Relaxed structures from a DFT study of these cases:
- MoCl5 adsorbed on a full inhibitor layer of butylphosphonic acid (bound by BuPO3H2 + H* → PC4H10O3* + H2; 5.1 per nm²) on Si(100)-(2×1), with one H on each dimer atom
- the reaction [C4H9O3P]H* + MoCl5 → [C4H9O3P]MoCl4* + HCl at a full inhibitor layer of butylphosphonic acid (bound by BuPO3H2 + H* → PC4H10O3* + H2; 5.1 per nm²) on Si(100)-(2×1), with one H on each dimer atom
- the reaction Si-H* + MoCl5 → Si-Cl* + MoHCl4 at a full inhibitor layer of butylphosphonic acid (bound by BuPO3H2 + H* → PC4H10O3* + H2; 5.1 per nm²) on Si(100)-(2×1), with one H on each dimer atom
- the reaction Si-H* + MoCl5 → Si-MoCl4* + HCl at a full inhibitor layer of butylphosphonic acid (bound by BuPO3H2 + H* → PC4H10O3* + H2; 5.1 per nm²) on Si(100)-(2×1), with one H on each dimer atom
- MoCl5 adsorbed on a full inhibitor layer of butylphosphonic acid (bound by BuPO3H2 + H* → PC4H10O3* + H2; 5.1 per nm²), less one molecule per cell, on Si(100)-(2×1), with one H on each dimer atom
- the reaction [C4H9O3P]H* + MoCl5 → [C4H9O3P]MoCl4* + HCl at a full inhibitor layer of butylphosphonic acid (bound by BuPO3H2 + H* → PC4H10O3* + H2; 5.1 per nm²), less one molecule per cell, on Si(100)-(2×1), with one H on each dimer atom
- the reaction Si-H* + MoCl5 → Si-Cl* + MoHCl4 at a full inhibitor layer of butylphosphonic acid (bound by BuPO3H2 + H* → PC4H10O3* + H2; 5.1 per nm²), less one molecule per cell, on Si(100)-(2×1), with one H on each dimer atom
- the reaction Si-H* + MoCl5 → Si-MoCl4* + HCl at a full inhibitor layer of butylphosphonic acid (bound by BuPO3H2 + H* → PC4H10O3* + H2; 5.1 per nm²), less one molecule per cell, on Si(100)-(2×1), with one H on each dimer atom

They can include metastable forms and reference structures, such as a clean host or a free molecule. Learned potentials proposed many of the starting structures, and made any amorphous part.

A slab (C24Cl5H78MoO18P6Si56, net moment 1 μB), relaxed in r2SCAN+rVV10 with the first 32 atoms held:
188
Lattice="10.8715 0 0 0 10.8715 0 0 0 35" pbc="T T F"
H 0.806 0.806 6.005
H 6.239 0.804 6
H 1.912 1.912 6.005
H 7.35 1.914 6
H 3.524 3.524 6.005
H 8.957 3.522 6
H 4.63 4.63 6.005
H 10.068 4.632 6
H 0.804 6.239 6
H 6.242 6.242 6.005
H 7.348 7.348 6.005
H 1.914 7.35 6
H 3.522 8.957 6
H 8.959 8.959 6.005
H 4.632 10.068 6
H 10.066 10.066 6.005
Si 0 0 6.928
Si 5.436 0 6.928
Si 2.718 2.718 6.928
Si 8.154 2.718 6.928
Si 0 5.436 6.928
Si 5.436 5.436 6.928
Si 2.718 8.154 6.928
Si 8.154 8.154 6.928
Si 4.077 1.359 8.287
Si 9.513 1.359 8.287
Si 1.359 4.077 8.287
Si 6.795 4.077 8.287
Si 4.077 6.795 8.287
Si 9.513 6.795 8.287
Si 1.359 9.513 8.287
Si 6.795 9.513 8.287
Si 5.457 2.7 9.644
Si 10.839 2.75 9.64
Si 2.693 5.457 9.649
Si 0.023 8.123 9.645
Si 5.425 8.173 9.649
Si 2.748 10.843 9.636
Si 8.137 0.013 9.655
Si 8.163 5.429 9.655
Si 1.357 1.356 10.883
Si 4.077 4.079 10.926
Si 9.516 9.487 10.935
Si 6.793 6.809 10.963
Si 6.798 1.368 11.073
Si 9.5 4.092 11.077
Si 1.344 6.783 11.087
Si 4.095 9.514 11.072
Si 0.016 0.001 12.21
Si 2.704 2.7 12.212
Si 5.418 5.44 12.271
Si 8.182 8.141 12.313
Si 5.442 0.019 12.481
Si 8.141 2.739 12.48
Si 10.853 5.425 12.509
Si 2.733 8.144 12.454
Si 9.61 1.316 13.667
Si 3.999 1.444 13.707
Si 1.416 3.965 13.696
Si 1.355 9.607 13.679
Si 6.7 4.142 13.752
Si 4.113 6.737 13.755
Si 9.456 6.827 13.839
Si 6.889 9.506 13.755
Si 5.942 7.704 14.898
Si 10.448 8.704 14.877
Si 8.767 10.395 14.909
Si 2.25 0.5 14.969
Si 0.504 2.179 14.955
Si 4.886 3.226 14.955
Si 3.163 4.922 14.951
Si 7.578 5.937 15.011
H 10.864 2.519 16.3
H 5.271 2.773 16.308
O 2.428 5.278 16.42
O 5.546 8.256 16.435
O 2.83 10.839 16.448
O 0.037 8.537 16.497
O 8.797 10.789 16.524
O 7.691 5.562 16.625
O 10.361 6.109 16.702
O 8.26 3.142 17.009
O 4.937 5.902 17.008
O 2.587 2.904 17.176
H 0.086 5.087 17.323
H 7.395 2.023 17.388
P 10.252 7.428 17.418
O 3.294 7.695 17.439
P 4.778 7.324 17.468
P 2.13 4.274 17.591
P 7.696 4.371 17.647
O 8.771 7.806 17.612
H 5.608 4.889 17.672
O 6.996 1.142 17.754
P 8.184 0.168 17.949
H 1.832 1.91 17.91
O 0.613 4.329 17.869
P 2.683 0.023 18.019
H 2.9 8.558 17.958
O 6.221 4.163 18.101
H 8.371 8.689 18.08
H 4.44 1.594 18.284
H 5.011 10.813 18.297
O 1.551 1.025 18.364
H 9.704 1.903 18.464
O 2.338 9.553 18.585
O 7.725 9.757 18.575
H 10.371 0.313 18.745
C 4.225 0.598 18.679
H 1.311 7.365 18.718
C 9.481 0.924 18.897
H 8.651 6.008 19.044
H 6.531 7.242 19.014
C 0.25 7.379 18.973
C 5.549 7.731 19.023
H 5.776 8.798 18.961
H 3.969 4.489 19.062
H 9.549 4.492 19.14
C 2.916 4.774 19.115
C 8.546 4.926 19.136
H 2.863 5.861 19.195
H 0.017 6.392 19.387
H 0.259 9.429 19.612
C 10.845 8.458 20.014
C 4.205 0.592 20.212
H 2.132 3.036 20.156
C 2.241 4.113 20.324
C 4.795 7.438 20.313
H 3.801 7.9 20.271
H 9.776 8.497 20.252
H 6.315 0.349 20.445
C 9.144 1.017 20.385
H 5.794 2.02 20.388
H 1.224 4.504 20.43
C 7.799 4.623 20.44
H 6.797 5.062 20.39
H 4.645 6.364 20.443
H 8.195 1.545 20.524
H 3.404 1.246 20.577
H 7.644 3.546 20.555
H 3.963 10.457 20.574
H 8.988 0.011 20.788
C 5.538 1.035 20.798
H 10.378 2.732 20.775
H 1.751 7.742 20.986
H 0.308 1.202 21.05
C 10.227 1.727 21.186
C 0.788 8.174 21.28
H 5.82 9.035 21.32
H 4.034 3.969 21.508
H 8.75 6.234 21.51
C 5.567 7.985 21.507
C 3.01 4.348 21.619
H 6.525 7.458 21.568
H 1.689 10.113 21.582
C 8.523 5.171 21.664
H 9.491 4.67 21.781
H 3.095 5.426 21.793
H 0.278 7.41 21.877
C 1.044 9.414 22.121
C 5.532 1.074 22.318
H 0.113 9.935 22.353
H 5.285 0.096 22.74
H 6.51 1.354 22.716
H 4.798 1.791 22.695
C 9.866 1.808 22.662
H 2.228 2.616 22.667
H 8.939 2.368 22.806
C 2.333 3.695 22.814
C 4.815 7.861 22.822
H 3.869 8.408 22.783
C 7.694 5.006 22.931
H 6.765 5.579 22.864
Cl 8.447 8.868 22.911
H 1.333 4.109 22.964
H 9.706 0.813 23.083
H 7.419 3.961 23.091
H 4.584 6.818 23.055
H 1.524 9.162 23.068
H 10.644 2.297 23.25
H 2.899 3.854 23.733
H 5.399 8.267 23.651
H 8.238 5.349 23.812
Cl 10.458 7.046 24.645
Mo 8.948 8.772 25.104
Cl 7.444 10.506 25.459
Cl 10.626 10.045 25.851
Cl 7.741 7.405 26.39

A slab (C24Cl5H78MoO18P6Si56, net moment 1 μB), relaxed in r2SCAN+rVV10 with the first 32 atoms held:
188
Lattice="10.8715 0 0 0 10.8715 0 0 0 35" pbc="T T F"
H 0.806 0.806 6.005
H 6.239 0.804 6
H 1.912 1.912 6.005
H 7.35 1.914 6
H 3.524 3.524 6.005
H 8.957 3.522 6
H 4.63 4.63 6.005
H 10.068 4.632 6
H 0.804 6.239 6
H 6.242 6.242 6.005
H 7.348 7.348 6.005
H 1.914 7.35 6
H 3.522 8.957 6
H 8.959 8.959 6.005
H 4.632 10.068 6
H 10.066 10.066 6.005
Si 0 0 6.928
Si 5.436 0 6.928
Si 2.718 2.718 6.928
Si 8.154 2.718 6.928
Si 0 5.436 6.928
Si 5.436 5.436 6.928
Si 2.718 8.154 6.928
Si 8.154 8.154 6.928
Si 4.077 1.359 8.287
Si 9.513 1.359 8.287
Si 1.359 4.077 8.287
Si 6.795 4.077 8.287
Si 4.077 6.795 8.287
Si 9.513 6.795 8.287
Si 1.359 9.513 8.287
Si 6.795 9.513 8.287
Si 5.456 2.7 9.646
Si 10.84 2.75 9.638
Si 2.692 5.456 9.649
Si 0.021 8.124 9.646
Si 5.425 8.174 9.647
Si 2.75 10.843 9.637
Si 8.136 0.013 9.654
Si 8.164 5.429 9.655
Si 1.359 1.358 10.882
Si 4.075 4.078 10.927
Si 9.511 9.488 10.935
Si 6.793 6.811 10.961
Si 6.798 1.366 11.075
Si 9.503 4.089 11.075
Si 1.345 6.781 11.086
Si 4.099 9.514 11.073
Si 0.014 0.004 12.204
Si 2.704 2.7 12.218
Si 5.418 5.443 12.267
Si 8.175 8.144 12.315
Si 2.738 8.142 12.45
Si 5.446 0.015 12.489
Si 8.144 2.738 12.478
Si 10.854 5.422 12.508
Si 9.613 1.315 13.668
Si 3.999 1.439 13.712
Si 1.419 3.968 13.704
Si 6.7 4.143 13.739
Si 1.355 9.607 13.663
Si 4.118 6.739 13.758
Si 9.453 6.825 13.829
Si 6.89 9.502 13.774
Si 5.931 7.706 14.927
Si 10.46 8.692 14.865
Si 8.782 10.39 14.914
Si 2.243 0.492 14.965
Si 0.506 2.178 14.956
Si 4.895 3.222 14.95
Si 3.174 4.922 14.953
Si 7.576 5.935 15.004
H 0.014 2.513 16.31
H 5.296 2.764 16.297
O 2.469 5.29 16.434
O 2.788 10.808 16.448
O 5.502 8.273 16.453
O 0.085 8.482 16.471
O 8.828 10.809 16.523
O 7.726 5.505 16.599
O 10.417 6.044 16.645
O 8.239 3.068 16.967
O 4.963 5.915 17.029
O 2.679 2.921 17.191
H 0.139 5.038 17.292
H 7.412 1.963 17.421
P 10.286 7.36 17.366
P 4.806 7.326 17.527
O 8.797 7.742 17.504
P 2.192 4.282 17.606
P 7.706 4.309 17.608
O 3.326 7.684 17.615
H 5.629 4.884 17.664
O 7.034 1.088 17.831
H 1.925 1.942 17.907
O 0.671 4.302 17.869
P 8.23 0.115 17.965
H 8.41 8.619 17.996
P 2.642 10.868 18.02
O 6.232 4.138 18.076
H 2.872 8.567 18.076
H 4.982 10.677 18.219
H 4.467 1.473 18.287
O 1.588 1.074 18.367
H 9.802 1.797 18.532
O 7.786 9.675 18.535
O 2.199 9.551 18.582
H 10.417 0.178 18.742
C 4.232 0.47 18.655
H 1.256 7.534 18.839
C 9.547 0.811 18.932
H 6.683 7.257 18.902
C 0.202 7.296 18.971
C 5.687 7.697 19.03
H 5.862 8.775 19.006
H 9.585 4.38 19.067
H 4.022 4.56 19.073
C 2.957 4.791 19.14
C 8.584 4.818 19.093
H 8.692 5.904 19.053
H 2.849 5.872 19.248
H 0.147 6.239 19.247
H 10.627 9.2 19.887
H 9.36 7.999 20.083
C 10.448 8.138 20.077
C 4.26 0.414 20.187
H 2.327 2.979 20.155
C 2.332 4.06 20.335
H 6.383 0.204 20.355
C 9.251 0.859 20.432
H 5.832 1.864 20.378
H 7.603 3.372 20.383
H 1.281 4.355 20.434
C 7.847 4.439 20.381
H 6.885 4.959 20.411
H 4.935 6.232 20.45
C 5.092 7.312 20.377
H 4.108 7.782 20.504
H 4.038 10.267 20.525
H 3.46 1.041 20.599
H 8.429 1.554 20.632
C 5.602 0.859 20.753
H 0.009 2.206 20.835
H 8.904 10.748 20.773
H 0.394 0.524 21.107
C 10.476 1.272 21.242
H 6.291 8.816 21.337
H 6.97 7.205 21.41
C 0.133 7.762 21.447
H 4.115 4.054 21.54
C 6.029 7.763 21.495
H 1.181 8.07 21.519
H 9.587 4.215 21.626
C 3.062 4.35 21.641
C 8.651 4.786 21.625
H 8.939 5.842 21.583
H 0.124 6.67 21.551
H 3.06 5.431 21.825
C 5.636 0.837 22.274
H 9.137 8.134 22.485
H 10.278 9.482 22.536
C 10.197 8.394 22.57
H 6.624 1.108 22.654
C 10.159 1.44 22.721
H 4.907 1.533 22.7
H 2.434 2.542 22.665
H 5.391 10.716 22.66
C 2.428 3.625 22.819
H 9.472 2.273 22.885
H 7.525 3.485 22.95
H 1.387 3.934 22.95
C 7.866 4.523 22.902
H 6.98 5.16 22.949
C 5.425 7.583 22.877
H 5.116 6.549 23.049
H 4.537 8.209 22.982
H 9.685 0.545 23.13
Cl 2.373 10.151 23.125
H 0.19 1.625 23.305
H 10.544 8.069 23.55
H 6.129 7.859 23.665
H 2.956 3.834 23.751
H 8.465 4.72 23.793
Cl 2.245 7.257 24.55
Mo 2.436 9.359 25.342
Cl 4.45 10.289 25.607
Cl 0.535 10.457 25.767
Cl 2.48 8.523 27.491

A slab (C24H78O18P6Si56), relaxed in r2SCAN+rVV10 with the first 32 atoms held:
182
Lattice="10.8715 0 0 0 10.8715 0 0 0 32.5" pbc="T T F"
H 0.806 0.806 6.005
H 6.239 0.804 6
H 1.912 1.912 6.005
H 7.35 1.914 6
H 3.524 3.524 6.005
H 8.957 3.522 6
H 4.63 4.63 6.005
H 10.068 4.632 6
H 0.804 6.239 6
H 6.242 6.242 6.005
H 7.348 7.348 6.005
H 1.914 7.35 6
H 3.522 8.957 6
H 8.959 8.959 6.005
H 4.632 10.068 6
H 10.066 10.066 6.005
Si 0 0 6.928
Si 5.436 0 6.928
Si 2.718 2.718 6.928
Si 8.154 2.718 6.928
Si 0 5.436 6.928
Si 5.436 5.436 6.928
Si 2.718 8.154 6.928
Si 8.154 8.154 6.928
Si 4.077 1.359 8.287
Si 9.513 1.359 8.287
Si 1.359 4.077 8.287
Si 6.795 4.077 8.287
Si 4.077 6.795 8.287
Si 9.513 6.795 8.287
Si 1.359 9.513 8.287
Si 6.795 9.513 8.287
Si 5.457 2.7 9.642
Si 10.84 2.751 9.636
Si 2.693 5.456 9.647
Si 0.023 8.123 9.643
Si 5.424 8.175 9.644
Si 2.748 10.843 9.633
Si 8.136 0.013 9.652
Si 8.164 5.428 9.65
Si 1.359 1.358 10.881
Si 4.077 4.079 10.927
Si 9.513 9.488 10.932
Si 6.792 6.809 10.956
Si 6.797 1.367 11.074
Si 9.502 4.091 11.074
Si 1.346 6.783 11.086
Si 4.094 9.515 11.071
Si 0.013 0.005 12.201
Si 2.706 2.699 12.214
Si 5.419 5.445 12.266
Si 8.177 8.139 12.305
Si 2.735 8.145 12.446
Si 5.439 0.018 12.476
Si 8.142 2.74 12.468
Si 10.854 5.425 12.499
Si 9.608 1.318 13.663
Si 4.001 1.441 13.713
Si 1.417 3.97 13.695
Si 6.703 4.144 13.74
Si 1.351 9.607 13.665
Si 4.117 6.743 13.757
Si 9.454 6.825 13.829
Si 6.881 9.499 13.751
Si 0.502 2.182 14.943
Si 4.896 3.229 14.944
Si 3.169 4.923 14.931
Si 5.943 7.701 14.905
Si 10.443 8.704 14.852
Si 8.761 10.39 14.882
Si 2.24 0.498 14.951
Si 7.581 5.932 14.998
H 0.022 2.516 16.301
H 5.288 2.791 16.301
O 2.466 5.298 16.422
O 2.78 10.823 16.449
O 5.557 8.254 16.456
O 0.033 8.532 16.483
O 8.78 10.776 16.506
O 7.709 5.535 16.615
O 10.389 6.09 16.682
O 8.261 3.109 16.999
O 4.96 5.91 17.084
O 2.658 2.932 17.212
H 0.124 5.078 17.306
H 7.401 2 17.405
P 10.274 7.41 17.393
P 4.821 7.339 17.518
O 3.337 7.713 17.546
P 2.179 4.303 17.595
P 7.717 4.348 17.632
O 8.79 7.768 17.617
H 5.636 4.894 17.711
O 7.015 1.122 17.796
P 8.209 0.147 17.94
H 1.898 1.955 17.918
O 0.659 4.336 17.87
P 2.659 0.027 18.014
H 2.92 8.579 18.03
O 6.252 4.156 18.127
H 8.406 8.659 18.069
H 4.474 1.536 18.216
H 4.999 10.741 18.262
O 1.583 1.078 18.382
H 9.749 1.874 18.436
C 4.236 0.556 18.638
O 2.277 9.577 18.61
O 7.773 9.738 18.588
H 10.418 0.281 18.683
H 1.333 7.443 18.724
C 9.532 0.891 18.862
H 8.705 5.979 19.012
H 6.625 7.292 19.011
C 0.272 7.353 18.954
H 5.829 8.828 19.001
H 9.606 4.463 19.083
H 4.001 4.558 19.082
C 2.944 4.828 19.127
C 8.603 4.897 19.105
C 5.633 7.755 19.055
H 2.875 5.914 19.201
H 0.114 6.328 19.306
H 0.087 9.355 19.73
C 10.742 8.334 20.048
C 4.231 0.595 20.169
H 2.22 3.078 20.185
H 9.664 8.272 20.24
H 5.815 2.036 20.287
C 2.276 4.162 20.334
H 3.905 7.831 20.341
H 6.344 0.373 20.414
C 9.227 0.969 20.356
H 1.24 4.507 20.414
C 7.892 4.593 20.426
H 6.887 5.026 20.402
C 4.924 7.425 20.361
H 3.429 1.258 20.518
H 8.287 1.506 20.52
H 4.83 6.344 20.491
H 7.748 3.515 20.553
H 3.993 10.471 20.563
C 5.562 1.068 20.735
H 10.493 2.663 20.737
H 9.069 10.831 20.75
H 0.406 1.124 20.989
C 10.333 1.658 21.145
H 1.718 8.075 21.1
C 0.646 8.031 21.326
H 8.861 6.217 21.447
H 5.846 9.082 21.37
H 4.052 4.128 21.551
C 3.009 4.46 21.636
C 8.649 5.155 21.624
H 0.438 6.999 21.638
H 6.673 7.56 21.604
C 5.677 8.015 21.55
H 9.624 4.66 21.712
H 3.041 5.544 21.788
H 0.596 10.015 22.185
C 5.55 1.174 22.253
C 0.323 8.993 22.458
H 6.525 1.478 22.641
C 9.994 1.736 22.626
H 4.812 1.906 22.593
H 5.296 0.214 22.714
H 2.303 2.71 22.704
H 10.125 8.986 22.688
H 9.073 2.304 22.781
C 2.344 3.795 22.831
H 3.957 8.308 22.834
H 1.316 4.151 22.947
C 7.864 5.001 22.92
H 6.917 5.544 22.864
C 4.937 7.821 22.866
H 9.835 0.739 23.043
H 7.625 3.953 23.116
H 4.769 6.762 23.075
H 10.783 2.218 23.204
H 0.863 8.736 23.372
H 5.493 8.243 23.705
H 2.876 4.005 23.761
H 8.419 5.384 23.778

A slab (C24Cl4H77MoO18P6Si56, net moment 2 μB), relaxed in r2SCAN+rVV10 with the first 32 atoms held:
186
Lattice="10.8715 0 0 0 10.8715 0 0 0 35" pbc="T T F"
H 0.806 0.806 6.005
H 6.239 0.804 6
H 1.912 1.912 6.005
H 7.35 1.914 6
H 3.524 3.524 6.005
H 8.957 3.522 6
H 4.63 4.63 6.005
H 10.068 4.632 6
H 0.804 6.239 6
H 6.242 6.242 6.005
H 7.348 7.348 6.005
H 1.914 7.35 6
H 3.522 8.957 6
H 8.959 8.959 6.005
H 4.632 10.068 6
H 10.066 10.066 6.005
Si 0 0 6.928
Si 5.436 0 6.928
Si 2.718 2.718 6.928
Si 8.154 2.718 6.928
Si 0 5.436 6.928
Si 5.436 5.436 6.928
Si 2.718 8.154 6.928
Si 8.154 8.154 6.928
Si 4.077 1.359 8.287
Si 9.513 1.359 8.287
Si 1.359 4.077 8.287
Si 6.795 4.077 8.287
Si 4.077 6.795 8.287
Si 9.513 6.795 8.287
Si 1.359 9.513 8.287
Si 6.795 9.513 8.287
Si 5.451 2.699 9.645
Si 10.835 2.752 9.64
Si 8.162 5.437 9.635
Si 5.423 8.182 9.649
Si 2.754 10.841 9.617
Si 8.143 0.012 9.661
Si 2.694 5.45 9.656
Si 0.02 8.121 9.654
Si 1.36 1.338 10.858
Si 4.065 4.06 10.944
Si 6.814 6.825 10.946
Si 9.518 9.494 10.96
Si 6.794 1.36 11.073
Si 9.478 4.101 11.06
Si 1.341 6.772 11.098
Si 4.096 9.537 11.068
Si 0.033 0.024 12.232
Si 2.693 2.641 12.221
Si 5.449 5.445 12.228
Si 8.172 8.157 12.341
Si 2.715 8.187 12.429
Si 5.457 0.014 12.499
Si 8.126 2.755 12.467
Si 10.829 5.404 12.507
Si 9.623 1.372 13.62
Si 4.143 6.784 13.646
Si 4.009 1.414 13.743
Si 1.307 3.835 13.66
Si 1.346 9.616 13.723
Si 6.705 4.171 13.754
Si 9.467 6.845 13.848
Si 6.89 9.511 13.812
Si 3.107 4.979 14.711
Si 4.819 3.309 14.872
Si 10.426 8.734 14.929
Si 8.8 10.476 14.897
Si 7.609 5.949 15.02
Si 5.912 7.673 14.951
Si 2.348 0.393 15.078
Si 0.922 2.268 15.504
H 10.466 2.196 16.133
O 2.41 5.487 16.16
H 5.035 3.016 16.301
O 8.751 0.037 16.541
O 8.012 2.997 16.506
O 5.39 8.113 16.482
O 2.938 10.658 16.532
H 6.988 2 16.582
O 7.893 5.505 16.615
O 10.854 8.614 16.56
O 1.903 3.1 16.663
O 6.485 1.098 16.797
O 0.075 4.797 16.789
P 1.537 4.561 17.072
O 4.794 5.783 17.171
O 8.488 8.059 17.186
P 7.736 4.159 17.421
H 10.601 5.907 17.409
P 7.551 0.246 17.519
P 4.791 7.212 17.628
H 7.617 8.939 17.576
H 5.623 4.839 17.653
P 9.91 8.08 17.711
H 3.868 2.158 17.783
O 1.054 0.817 17.854
O 3.338 7.686 17.871
O 6.947 9.767 17.865
P 2.423 0.263 17.988
O 6.307 4.112 18.008
O 10.46 6.712 18.111
H 3.119 8.592 18.27
H 4.649 0.754 18.478
C 3.745 1.369 18.527
C 2.067 4.849 18.747
H 9.402 5.151 18.734
H 9.477 3.413 18.839
H 3.087 4.454 18.806
H 2.155 5.935 18.835
H 6.79 7.125 18.844
C 8.794 4.264 18.865
O 2.564 9.892 18.917
C 8.127 1.02 19.029
H 9.221 1.08 19.014
H 7.752 2.041 19.015
C 5.771 7.439 19.1
H 9.665 9.988 19.127
C 10.099 8.996 19.219
H 5.81 8.509 19.308
H 0.3 9.154 19.321
H 0.987 3.218 19.698
C 1.162 4.288 19.849
H 0.193 4.766 19.75
C 3.59 1.96 19.92
H 4.957 3.615 19.895
H 2.729 2.616 19.959
H 5.709 2.075 20.144
H 5.243 5.612 20.144
H 6.493 0.281 20.206
C 8.063 4.387 20.206
H 7.511 5.327 20.208
H 8.451 8.018 20.241
C 7.579 0.316 20.277
H 7.305 3.611 20.317
C 5.225 6.693 20.317
H 7.893 10.144 20.298
C 4.837 2.668 20.426
H 9.989 7.198 20.394
C 9.523 8.187 20.4
H 4.18 6.967 20.462
H 3.364 1.172 20.643
Cl 1.865 7.7 20.845
Cl 0.727 0.588 20.925
Mo 2.353 9.871 21.112
H 2.795 4.777 21.181
H 9.652 3.441 21.269
C 1.719 4.583 21.258
H 9.737 5.184 21.288
Cl 4.608 9.964 21.251
C 9.042 4.343 21.374
H 7.679 2.067 21.492
C 7.987 1.024 21.562
H 9.079 1.038 21.635
H 1.286 5.52 21.604
H 6.973 6.524 21.561
C 6.005 7.026 21.586
H 6.229 8.095 21.599
C 9.74 8.814 21.772
H 9.258 9.786 21.829
C 4.836 2.89 21.931
H 10.797 9.019 21.92
H 1.978 2.602 22.147
H 4.055 3.582 22.239
H 5.788 3.301 22.271
C 1.474 3.544 22.345
H 4.665 1.952 22.464
H 0.415 3.323 22.469
C 7.386 0.42 22.826
C 8.416 4.367 22.763
H 6.309 0.574 22.867
H 7.779 5.239 22.91
H 5.01 5.592 22.875
C 5.254 6.656 22.856
H 9.806 6.963 22.894
H 4.321 7.218 22.932
H 8.216 7.731 22.895
C 9.289 7.926 22.921
H 7.56 10.216 22.891
H 7.811 3.48 22.955
H 1.843 3.921 23.302
Cl 2.171 9.833 23.422
H 9.193 4.4 23.53
H 7.824 0.877 23.716
H 5.846 6.877 23.747
H 9.522 8.397 23.877

A slab (C20Cl5H69MoO15P5Si56, net moment 1 μB), relaxed in r2SCAN+rVV10 with the first 32 atoms held:
171
Lattice="10.8715 0 0 0 10.8715 0 0 0 32.5" pbc="T T F"
H 0.806 0.806 6.005
H 6.239 0.804 6
H 1.912 1.912 6.005
H 7.35 1.914 6
H 3.524 3.524 6.005
H 8.957 3.522 6
H 4.63 4.63 6.005
H 10.068 4.632 6
H 0.804 6.239 6
H 6.242 6.242 6.005
H 7.348 7.348 6.005
H 1.914 7.35 6
H 3.522 8.957 6
H 8.959 8.959 6.005
H 4.632 10.068 6
H 10.066 10.066 6.005
Si 0 0 6.928
Si 5.436 0 6.928
Si 2.718 2.718 6.928
Si 8.154 2.718 6.928
Si 0 5.436 6.928
Si 5.436 5.436 6.928
Si 2.718 8.154 6.928
Si 8.154 8.154 6.928
Si 4.077 1.359 8.287
Si 9.513 1.359 8.287
Si 1.359 4.077 8.287
Si 6.795 4.077 8.287
Si 4.077 6.795 8.287
Si 9.513 6.795 8.287
Si 1.359 9.513 8.287
Si 6.795 9.513 8.287
Si 5.454 2.704 9.646
Si 10.847 2.738 9.65
Si 8.167 5.416 9.645
Si 0.027 8.125 9.636
Si 2.743 10.849 9.641
Si 8.134 0.019 9.652
Si 2.701 5.457 9.651
Si 5.413 8.18 9.653
Si 1.366 1.353 10.916
Si 4.081 4.082 10.939
Si 6.79 6.794 10.932
Si 9.525 9.497 10.915
Si 6.785 1.364 11.073
Si 9.492 4.071 11.075
Si 1.362 6.8 11.077
Si 4.083 9.531 11.087
Si 2.727 2.701 12.245
Si 8.162 8.149 12.244
Si 0.02 10.849 12.232
Si 5.44 5.443 12.278
Si 5.433 0.03 12.505
Si 8.133 2.71 12.491
Si 10.862 5.431 12.458
Si 2.718 8.174 12.483
Si 9.581 1.26 13.678
Si 1.4 3.993 13.68
Si 4.133 6.762 13.742
Si 9.457 6.85 13.727
Si 6.893 9.482 13.711
Si 4.018 1.46 13.779
Si 6.701 4.12 13.771
Si 1.311 9.592 13.758
Si 0.452 2.217 14.911
Si 3.177 4.945 14.892
Si 7.633 5.947 14.921
Si 5.974 7.696 14.9
Si 8.733 10.318 14.935
Si 2.208 0.553 14.98
Si 4.883 3.269 15.018
Si 10.413 8.614 14.964
H 10.769 2.579 16.23
O 6.01 0.633 16.314
O 2.639 5.409 16.397
H 10.767 8.258 16.367
O 2.73 0.205 16.526
O 7.9 2.306 16.49
H 5.149 3.059 16.46
O 8.007 5.649 16.505
O 5.73 8.225 16.472
O 8.409 10.713 16.53
P 7.307 0.918 16.959
O 0.313 5.121 17.037
H 8.455 2.824 17.138
O 3.357 7.981 17.234
O 1.979 3.24 17.545
H 10.436 4.578 17.458
P 1.757 4.715 17.486
P 4.803 7.616 17.6
O 5.004 6.133 17.667
H 2.766 8.682 17.775
H 1.165 1.961 17.946
P 2.219 0.133 18.015
P 8.195 5.2 17.995
O 0.923 0.995 18.128
O 9.145 4.031 18.068
H 6.024 5.383 18.222
H 9.871 6.788 18.377
H 8.285 7.524 18.357
O 1.946 9.587 18.41
O 6.828 4.802 18.578
H 4.443 0.5 18.769
C 7.344 0.896 18.75
H 3.487 1.97 18.753
C 8.852 6.676 18.764
H 1.862 6.569 18.947
H 5.176 9.525 18.931
H 9.312 0.041 19
C 3.465 0.912 19.028
C 2.15 5.516 19.027
H 6.788 0.009 19.068
H 6.769 1.771 19.077
H 9.289 1.788 19.066
H 3.241 5.488 19.102
C 5.328 8.455 19.088
H 6.41 8.297 19.174
C 8.74 0.894 19.375
H 0.426 4.869 20.186
H 1.811 3.8 20.291
C 1.52 4.856 20.254
C 8.843 6.696 20.289
H 3.552 8.218 20.288
H 4.692 6.89 20.43
C 4.619 7.979 20.354
H 9.107 8.827 20.395
C 3.104 0.72 20.504
H 10.6 7.921 20.455
H 2.049 0.977 20.651
H 9.308 5.789 20.687
H 7.809 6.678 20.653
C 9.567 7.927 20.823
H 3.188 10.532 20.767
C 8.681 0.852 20.897
H 10.67 0.033 21.16
H 10.597 1.797 21.226
H 3.811 2.621 21.211
H 8.145 10.821 21.22
H 5.004 1.344 21.327
H 8.1 1.705 21.263
C 10.073 0.88 21.512
C 3.936 1.561 21.461
C 1.976 5.556 21.532
H 1.678 6.611 21.486
H 5.23 9.696 21.506
H 3.071 5.549 21.561
C 5.213 8.604 21.612
Cl 5.939 4.581 21.697
H 6.262 8.292 21.701
C 9.551 8.007 22.342
H 10.035 0.847 22.602
H 8.529 8.081 22.721
H 10.103 8.877 22.701
H 0.342 4.931 22.811
C 1.432 4.917 22.796
H 9.997 7.114 22.787
H 3.411 8.557 22.814
C 3.523 1.313 22.906
H 1.752 3.875 22.878
Cl 8.824 3.94 22.931
C 4.447 8.212 22.866
H 2.445 1.453 23.029
H 4.426 7.128 22.992
H 3.759 0.289 23.21
H 4.025 1.992 23.594
H 1.79 5.438 23.685
Mo 6.694 4.331 23.806
H 4.897 8.641 23.763
Cl 4.539 4.668 24.613
Cl 6.72 2.276 24.702
Cl 7.418 6.156 24.87
